Relaxed structures from a DFT study of these cases:
- rutile TiO2 with 1 Ba for Ti and 2 Ta for Ti in 8 formula units; lowest arrangement found, stress-free
- anatase TiO2 with 1 Ba for Ti and 2 Ta for Ti in 8 formula units; lowest arrangement found, stress-free
- α-PbO2-type TiO2 with 1 Ba for Ti and 2 Ta for Ti in 8 formula units; lowest arrangement found, stress-free

They can include metastable forms, forms that only their symmetry keeps from distorting, and reference structures, such as a clean host or a free molecule. Many lattices were held, and may come from another functional. Learned potentials proposed many of the starting structures, and made any amorphous part.

A crystal, started in the rutile structure (BaTa2Ti5O16), loosely relaxed in PBEsol with the lattice free:
{"group": "Cm", "cell": {"a": 14.314, "b": 6.424, "c": 8.325, "beta": 122.44}, "sites": [["Ba", "2a", 0.0329, 0, 0.9396], ["O", "2a", 0.0096, 0, 0.3262], ["O", "2a", 0.0121, 0, 0.6278], ["O", "2a", 0.0255, 0.5, 0.9267], ["O", "2a", 0.2324, 0, 0.8705], ["O", "2a", 0.263, 0.5, 0.13], ["O", "2a", 0.27, 0.5, 0.4772], ["O", "2a", 0.2789, 0, 0.5976], ["O", "2a", 0.4851, 0, 0.1863], ["O", "4b", 0.1256, 0.3096, 0.5777], ["O", "4b", 0.1726, 0.2024, 0.2335], ["O", "4b", 0.3547, 0.2957, 0.8445], ["O", "4b", 0.3943, 0.1898, 0.3995], ["Ta", "2a", 0.1532, 0.5, 0.1818], ["Ta", "2a", 0.3739, 0, 0.8999], ["Ti", "2a", 0.0029, 0.5, 0.4223], ["Ti", "2a", 0.1289, 0, 0.6019], ["Ti", "2a", 0.2524, 0.5, 0.6724], ["Ti", "2a", 0.2791, 0, 0.3823], ["Ti", "2a", 0.4025, 0.5, 0.3667]]}

A crystal, started in the rutile structure (BaTa2Ti5O16), loosely relaxed in PBEsol with the lattice free:
{"group": "Cm", "cell": {"a": 14.379, "b": 6.393, "c": 8.318, "beta": 122.09}, "sites": [["Ba", "2a", 0.0213, 0.5, 0.4448], ["O", "2a", 0.0049, 0.5, 0.134], ["O", "2a", 0.0137, 0, 0.4271], ["O", "2a", 0.2206, 0.5, 0.3618], ["O", "2a", 0.2487, 0, 0.6211], ["O", "2a", 0.263, 0.5, 0.0885], ["O", "2a", 0.2708, 0, 0.9737], ["O", "2a", 0.4609, 0.5, 0.6752], ["O", "2a", 0.4946, 0, 0.8176], ["O", "4b", 0.1145, 0.1907, 0.0635], ["O", "4b", 0.1619, 0.2912, 0.7287], ["O", "4b", 0.3411, 0.204, 0.3329], ["O", "4b", 0.3831, 0.3116, 0.8995], ["Ta", "2a", 0.3641, 0.5, 0.3924], ["Ta", "2a", 0.3846, 0, 0.8664], ["Ti", "2a", 0.1212, 0.5, 0.1019], ["Ti", "2a", 0.1401, 0, 0.6663], ["Ti", "2a", 0.2429, 0, 0.1581], ["Ti", "2a", 0.2606, 0.5, 0.8703], ["Ti", "2a", 0.4932, 0.5, 0.9164]]}

A crystal, started in the rutile structure (BaTa2Ti5O16), loosely relaxed in PBEsol with the lattice free:
{"group": "Cm", "cell": {"a": 14.192, "b": 6.448, "c": 8.331, "beta": 122.14}, "sites": [["Ba", "2a", 0.4788, 0.5, 0.0737], ["O", "2a", 0.0051, 0, 0.6873], ["O", "2a", 0.0056, 0, 0.3892], ["O", "2a", 0.0289, 0.5, 0.8288], ["O", "2a", 0.24, 0.5, 0.4203], ["O", "2a", 0.2409, 0, 0.5366], ["O", "2a", 0.2544, 0, 0.8867], ["O", "2a", 0.2815, 0.5, 0.1469], ["O", "2a", 0.4922, 0, 0.0927], ["O", "4b", 0.1243, 0.3102, 0.6208], ["O", "4b", 0.16, 0.2072, 0.1665], ["O", "4b", 0.3457, 0.2948, 0.7806], ["O", "4b", 0.3916, 0.1893, 0.4338], ["Ta", "2a", 0.2607, 0, 0.3363], ["Ta", "2a", 0.3697, 0, 0.8427], ["Ti", "2a", 0.0191, 0.5, 0.6022], ["Ti", "2a", 0.1148, 0, 0.651], ["Ti", "2a", 0.1436, 0.5, 0.1145], ["Ti", "2a", 0.2403, 0.5, 0.6338], ["Ti", "2a", 0.3856, 0.5, 0.4105]]}

A crystal, started in the rutile structure (BaTa2Ti5O16), loosely relaxed in PBEsol with the lattice free:
{"group": "Cm", "cell": {"a": 14.708, "b": 6.407, "c": 8.507, "beta": 123.91}, "sites": [["Ba", "2a", 0.3671, 0, 0.9443], ["O", "2a", 0.1199, 0, 0.2834], ["O", "2a", 0.127, 0.5, 0.4049], ["O", "2a", 0.1323, 0.5, 0.7445], ["O", "2a", 0.1624, 0, 0.0132], ["O", "2a", 0.3704, 0.5, 0.9315], ["O", "2a", 0.381, 0, 0.2474], ["O", "2a", 0.3916, 0, 0.5525], ["O", "2a", 0.4303, 0.5, 0.6957], ["O", "4b", 0.0426, 0.2943, 0.0408], ["O", "4b", 0.222, 0.2034, 0.6538], ["O", "4b", 0.2705, 0.3088, 0.3081], ["O", "4b", 0.4994, 0.3103, 0.4704], ["Ta", "2a", 0.0191, 0, 0.9738], ["Ta", "2a", 0.1169, 0, 0.4973], ["Ti", "2a", 0.1436, 0.5, 0.2149], ["Ti", "2a", 0.2344, 0.5, 0.6994], ["Ti", "2a", 0.2677, 0, 0.2712], ["Ti", "2a", 0.3906, 0.5, 0.4551], ["Ti", "2a", 0.4937, 0, 0.5109]]}

A crystal, started in the rutile structure (BaTa2Ti5O16), relaxed in PBEsol with the lattice free:
{"group": "Cm", "cell": {"a": 14.558, "b": 6.395, "c": 8.42, "beta": 122.65}, "sites": [["Ba", "2a", 0.0227, 0, 0.941], ["O", "2a", 0.0036, 0, 0.6286], ["O", "2a", 0.0166, 0.5, 0.9376], ["O", "2a", 0.2227, 0, 0.8568], ["O", "2a", 0.2556, 0.5, 0.1269], ["O", "2a", 0.261, 0, 0.58], ["O", "2a", 0.267, 0.5, 0.4657], ["O", "2a", 0.4494, 0, 0.1665], ["O", "2a", 0.4911, 0.5, 0.3168], ["O", "4b", 0.1153, 0.311, 0.5564], ["O", "4b", 0.1653, 0.2054, 0.2246], ["O", "4b", 0.3426, 0.2941, 0.8238], ["O", "4b", 0.3853, 0.1904, 0.3997], ["Ta", "2a", 0.1195, 0, 0.5889], ["Ta", "2a", 0.3685, 0, 0.8912], ["Ti", "2a", 0.1519, 0.5, 0.1725], ["Ti", "2a", 0.2446, 0.5, 0.6511], ["Ti", "2a", 0.2644, 0, 0.3666], ["Ti", "2a", 0.3865, 0.5, 0.3651], ["Ti", "2a", 0.485, 0, 0.4061]]}

A crystal, started in the rutile structure (BaTa2Ti5O16), relaxed in r2SCAN+rVV10 with the lattice free:
{"group": "Cm", "cell": {"a": 14.457, "b": 6.41, "c": 8.188, "beta": 121.52}, "sites": [["Ba", "2a", 0.0187, 0, 0.9483], ["O", "2a", 0.0009, 0, 0.6285], ["O", "2a", 0.015, 0.5, 0.9257], ["O", "2a", 0.2228, 0, 0.8648], ["O", "2a", 0.2568, 0.5, 0.1174], ["O", "2a", 0.2609, 0, 0.5797], ["O", "2a", 0.2662, 0.5, 0.4642], ["O", "2a", 0.4567, 0, 0.1707], ["O", "2a", 0.4937, 0.5, 0.3133], ["O", "4b", 0.1155, 0.3102, 0.5623], ["O", "4b", 0.1659, 0.2077, 0.2218], ["O", "4b", 0.3405, 0.2931, 0.828], ["O", "4b", 0.3853, 0.1912, 0.3981], ["Ta", "2a", 0.1195, 0, 0.5955], ["Ta", "2a", 0.3689, 0, 0.8909], ["Ti", "2a", 0.1512, 0.5, 0.164], ["Ti", "2a", 0.2437, 0.5, 0.6552], ["Ti", "2a", 0.264, 0, 0.3607], ["Ti", "2a", 0.3863, 0.5, 0.359], ["Ti", "2a", 0.4873, 0, 0.4125]]}

A crystal, started in the rutile structure (BaTa2Ti5O16), relaxed in LDA with the lattice free:
{"group": "Cm", "cell": {"a": 14.28, "b": 6.361, "c": 8.166, "beta": 121.39}, "sites": [["Ba", "2a", 0.02, 0, 0.9502], ["O", "2a", 0.0161, 0.5, 0.9281], ["O", "2a", 0.2225, 0, 0.8643], ["O", "2a", 0.2576, 0.5, 0.1205], ["O", "2a", 0.2613, 0, 0.5809], ["O", "2a", 0.2666, 0.5, 0.461], ["O", "2a", 0.4557, 0, 0.1693], ["O", "2a", 0.4943, 0.5, 0.3168], ["O", "2a", 0.4998, 0.5, 0.6306], ["O", "4b", 0.1156, 0.3109, 0.5612], ["O", "4b", 0.1659, 0.2073, 0.2226], ["O", "4b", 0.3407, 0.2942, 0.824], ["O", "4b", 0.3853, 0.1912, 0.3984], ["Ta", "2a", 0.1186, 0, 0.5936], ["Ta", "2a", 0.3681, 0, 0.8896], ["Ti", "2a", 0.1505, 0.5, 0.165], ["Ti", "2a", 0.2439, 0.5, 0.6523], ["Ti", "2a", 0.2646, 0, 0.3627], ["Ti", "2a", 0.3851, 0.5, 0.3624], ["Ti", "2a", 0.4875, 0, 0.4108]]}

A crystal, started in the columbite structure (1 Ba, 16 O, 2 Ta and 5 Ti atoms), loosely relaxed in PBEsol with the lattice free:
24
Lattice="0.2774 -0.2531 5.0282 4.8173 5.2476 -0.0244 -5.7369 6.0102 -0.5458" pbc="T T T"
O 1.321 8.817 -0.268
O -1.22 4.869 0.184
O -1.405 2.195 0.265
O 3.588 4.57 0.256
Ba -0.553 7.291 0.907
Ti -0.351 1.015 0.992
Ti 2.18 3.47 1.09
Ta -2.56 4.147 1.396
O 1.166 1.817 1.871
O 0.215 9.864 1.897
O 1.118 4.522 1.978
O 1.586 7.688 2.137
O -2.374 8.96 2.094
O -2.482 5.972 2.205
O 3.726 5.791 2.696
O -1.221 3.596 2.794
Ti -1.192 10.348 2.898
Ta -3.416 7.424 3
Ti 2.381 7.266 3.702
Ti 0.246 4.331 3.755
O -4.747 6.338 3.911
O 1.146 5.942 4.104
O 1.345 3.062 4.474
O -2.317 7.69 4.467

A crystal, started in the columbite structure (1 Ba, 16 O, 2 Ta and 5 Ti atoms), relaxed in PBEsol with the lattice free:
24
Lattice="-0.2675 -0.2292 5.0319 5.7341 5.9986 -0.5084 -4.8233 5.2436 -0.007" pbc="T T T"
O 0.16 10.448 -0.446
O 1.014 6.129 -0.147
O -1.25 1.843 0.341
O -1.098 4.693 0.291
O -1.245 7.423 0.29
Ti -2.169 3.552 1.037
Ba 2.896 4.577 1.065
Ta 0.167 0.725 1.197
Ta 0.116 6.766 1.514
O -3.638 4.386 1.941
O 2.151 7.215 1.949
O 1.28 1.901 2.073
O 4.71 6.262 2.233
O 0.76 5.044 2.252
O 0.037 8.561 2.325
O -1.375 3.101 2.76
O -1.237 6.193 2.892
Ti 3.497 7.699 3.012
Ti 0.918 9.939 3.154
Ti -0.023 4.615 3.832
Ti -2.69 6.923 3.863
O 2.255 8.872 4.005
O 1.224 3.284 4.218
O -3.811 5.646 4.549

A crystal, started in the columbite structure (1 Ba, 16 O, 2 Ta and 5 Ti atoms), loosely relaxed in r2SCAN+rVV10 with the lattice free:
24
Lattice="-0.246 -0.1958 5.0264 5.6684 5.9106 -0.4509 -4.8608 5.2562 0.0058" pbc="T T T"
O 0.063 10.367 -0.359
O 0.974 6.104 -0.139
O -1.145 4.672 0.324
O -1.281 7.406 0.29
O -1.254 1.84 0.363
Ti -2.216 3.536 1.076
Ba 2.834 4.505 1.133
Ta 0.168 0.735 1.207
Ta 0.069 6.748 1.52
O 2.108 7.225 1.949
O -3.664 4.414 1.976
O 1.281 1.93 2.052
O 0.705 5.042 2.268
O 4.653 6.201 2.307
O -0.049 8.511 2.393
O -1.383 3.118 2.799
O -1.296 6.164 2.89
Ti 3.426 7.625 3.088
Ti 0.842 9.869 3.241
Ti -0.05 4.603 3.856
Ti -2.71 6.939 3.865
O 2.167 8.786 4.097
O 1.213 3.282 4.222
O -3.825 5.668 4.563

A crystal, started in the columbite structure (1 Ba, 16 O, 2 Ta and 5 Ti atoms), loosely relaxed in LDA with the lattice free:
24
Lattice="-0.2605 -0.2222 4.9928 5.6232 5.8444 -0.501 -4.8173 5.192 -0.0083" pbc="T T T"
O 4.872 5.069 -0.416
O 0.991 6.023 -0.177
O -1.269 7.328 0.23
O -1.108 4.69 0.344
O -1.252 1.849 0.36
Ti -2.19 3.531 1.054
Ba 2.819 4.447 1.064
Ta 0.154 0.73 1.188
Ta 0.051 6.607 1.458
O 2.06 7.082 1.924
O 1.296 1.902 2.026
O -3.647 4.346 1.952
O 0.718 4.918 2.222
O 4.607 6.122 2.241
O -0.052 8.38 2.312
O -1.386 3.082 2.763
O -1.283 6.038 2.847
Ti 3.385 7.525 3.011
Ti 0.817 9.744 3.139
Ti -0.067 4.516 3.786
Ti -2.704 6.819 3.806
O 2.153 8.696 3.999
O 1.158 3.191 4.189
O -3.809 5.562 4.519
